Relaxed crystal structures

La35ScMo6O72 (P1), relaxed in r2SCAN:
{"group": "P1", "cell": {"a": 12.3, "b": 14.299, "c": 12.383, "alpha": 65.35, "beta": 113.55, "gamma": 100.92}, "sites": [["Sc", "1a", 0.7278, 0.3634, 0.4362], ["La", "1a", 0.9275, 0.3031, 0.9277], ["La", "1a", 0.6365, 0.4186, 0.6679], ["La", "1a", 0.0182, 0.2553, 0.6603], ["La", "1a", 0.9684, 0.5194, 0.6301], ["La", "1a", 0.6933, 0.148, 0.6995], ["La", "1a", 0.572, 0.6965, 0.5736], ["La", "1a", 0.763, 0.6386, 0.09], ["La", "1a", 0.4699, 0.749, 0.8306], ["La", "1a", 0.864, 0.5824, 0.8383], ["La", "1a", 0.8067, 0.8524, 0.7991], ["La", "1a", 0.5259, 0.482, 0.8689], ["La", "1a", 0.4034, 0.03, 0.7376], ["La", "1a", 0.5957, 0.9693, 0.2622], ["La", "1a", 0.308, 0.0843, 0.9983], ["La", "1a", 0.6942, 0.9161, 0.0023], ["La", "1a", 0.6407, 0.1843, 0.9678], ["La", "1a", 0.3603, 0.8153, 0.0329], ["La", "1a", 0.2393, 0.3629, 0.9063], ["La", "1a", 0.4296, 0.3028, 0.4316], ["La", "1a", 0.1391, 0.4163, 0.1617], ["La", "1a", 0.536, 0.2512, 0.1752], ["La", "1a", 0.4851, 0.5152, 0.1454], ["La", "1a", 0.1949, 0.1489, 0.1992], ["La", "1a", 0.0728, 0.6957, 0.0722], ["La", "1a", 0.2596, 0.6358, 0.5944], ["La", "1a", 0.9707, 0.7496, 0.3292], ["La", "1a", 0.3605, 0.5815, 0.3389], ["La", "1a", 0.3061, 0.8502, 0.3012], ["La", "1a", 0.0171, 0.4791, 0.3612], ["La", "1a", 0.9041, 0.0319, 0.2353], ["La", "1a", 0.0942, 0.9724, 0.7619], ["La", "1a", 0.8024, 0.0856, 0.4931], ["La", "1a", 0.1929, 0.9169, 0.5027], ["La", "1a", 0.1376, 0.1854, 0.4655], ["La", "1a", 0.861, 0.816, 0.5327], ["Mo", "1a", 0.0002, 0.0009, -0.0016], ["Mo", "1a", 0.834, 0.3329, 0.1616], ["Mo", "1a", 0.6676, 0.6632, 0.338], ["Mo", "1a", 0.4998, -0.0002, 0.5005], ["Mo", "1a", 0.3303, 0.3328, 0.6672], ["Mo", "1a", 0.1688, 0.6662, 0.8349], ["O", "1a", 0.8032, 0.2193, 0.5619], ["O", "1a", 0.8437, 0.4616, 0.746], ["O", "1a", 0.7362, 0.2569, 0.8162], ["O", "1a", 0.9035, 0.4125, 0.4998], ["O", "1a", 0.0364, 0.3481, 0.781], ["O", "1a", 0.6353, 0.3301, 0.5472], ["O", "1a", 0.1783, 0.5509, 0.7952], ["O", "1a", 0.4907, 0.118, 0.5395], ["O", "1a", 0.7769, 0.2407, 0.2863], ["O", "1a", 0.9075, 0.4148, 0.0295], ["O", "1a", 0.4915, 0.3194, 0.7868], ["O", "1a", 0.1655, 0.3468, 0.546], ["O", "1a", 0.6542, 0.54, 0.7568], ["O", "1a", 0.6789, 0.7939, 0.9132], ["O", "1a", 0.5713, 0.5906, 0.9871], ["O", "1a", 0.7628, 0.7433, 0.6809], ["O", "1a", 0.8699, 0.6797, 0.953], ["O", "1a", 0.4621, 0.6541, 0.7139], ["O", "1a", 0.0113, 0.8849, 0.9597], ["O", "1a", 0.3219, 0.4488, 0.706], ["O", "1a", 0.5987, 0.5837, 0.4696], ["O", "1a", 0.7298, 0.7437, 0.2028], ["O", "1a", 0.3294, 0.6529, 0.956], ["O", "1a", 0.0055, 0.6782, 0.714], ["O", "1a", 0.4861, 0.8724, 0.9181], ["O", "1a", 0.5155, 0.1278, 0.0847], ["O", "1a", 0.4046, 0.9237, 0.1529], ["O", "1a", 0.5949, 0.0752, 0.8455], ["O", "1a", 0.7009, 0.0092, 0.1203], ["O", "1a", 0.2981, 0.9894, 0.88], ["O", "1a", 0.8446, 0.2178, 0.1124], ["O", "1a", 0.1579, 0.7836, 0.8724], ["O", "1a", 0.4344, 0.9173, 0.6315], ["O", "1a", 0.5658, 0.0842, 0.369], ["O", "1a", 0.1623, 0.9878, 0.1182], ["O", "1a", 0.8364, 0.0132, 0.876], ["O", "1a", 0.3238, 0.2062, 0.0875], ["O", "1a", 0.3528, 0.4574, 0.252], ["O", "1a", 0.2416, 0.2568, 0.3207], ["O", "1a", 0.4318, 0.4077, 0.0232], ["O", "1a", 0.5669, 0.3458, 0.3031], ["O", "1a", 0.1328, 0.3207, 0.045], ["O", "1a", 0.6828, 0.5395, 0.3206], ["O", "1a", 0.9908, 0.1149, 0.0394], ["O", "1a", 0.2655, 0.2485, 0.7967], ["O", "1a", 0.397, 0.4165, 0.535], ["O", "1a", 0.9976, 0.3223, 0.2833], ["O", "1a", 0.6706, 0.344, 0.0398], ["O", "1a", 0.1522, 0.5366, 0.2529], ["O", "1a", 0.1786, 0.7933, 0.4149], ["O", "1a", 0.0691, 0.5869, 0.4846], ["O", "1a", 0.2629, 0.7415, 0.1824], ["O", "1a", 0.3685, 0.678, 0.4542], ["O", "1a", 0.9638, 0.6543, 0.2122], ["O", "1a", 0.5106, 0.8842, 0.463], ["O", "1a", 0.8223, 0.4518, 0.1846], ["O", "1a", 0.102, 0.5836, 0.966], ["O", "1a", 0.2338, 0.7511, 0.7027], ["O", "1a", 0.8316, 0.6593, 0.4554], ["O", "1a", 0.5069, 0.6747, 0.2148], ["O", "1a", 0.9865, 0.8734, 0.416], ["O", "1a", 0.0094, 0.1305, 0.5808], ["O", "1a", 0.9043, 0.9266, 0.651], ["O", "1a", 0.0951, 0.0769, 0.3467], ["O", "1a", 0.1996, 0.0122, 0.6196], ["O", "1a", 0.7979, 0.9898, 0.3787], ["O", "1a", 0.34, 0.2182, 0.624], ["O", "1a", 0.656, 0.7813, 0.3747], ["O", "1a", 0.9317, 0.9157, 0.1282], ["O", "1a", 0.0612, 0.087, 0.8649], ["O", "1a", 0.6621, 0.9893, 0.6204], ["O", "1a", 0.338, 0.0123, 0.38]]}
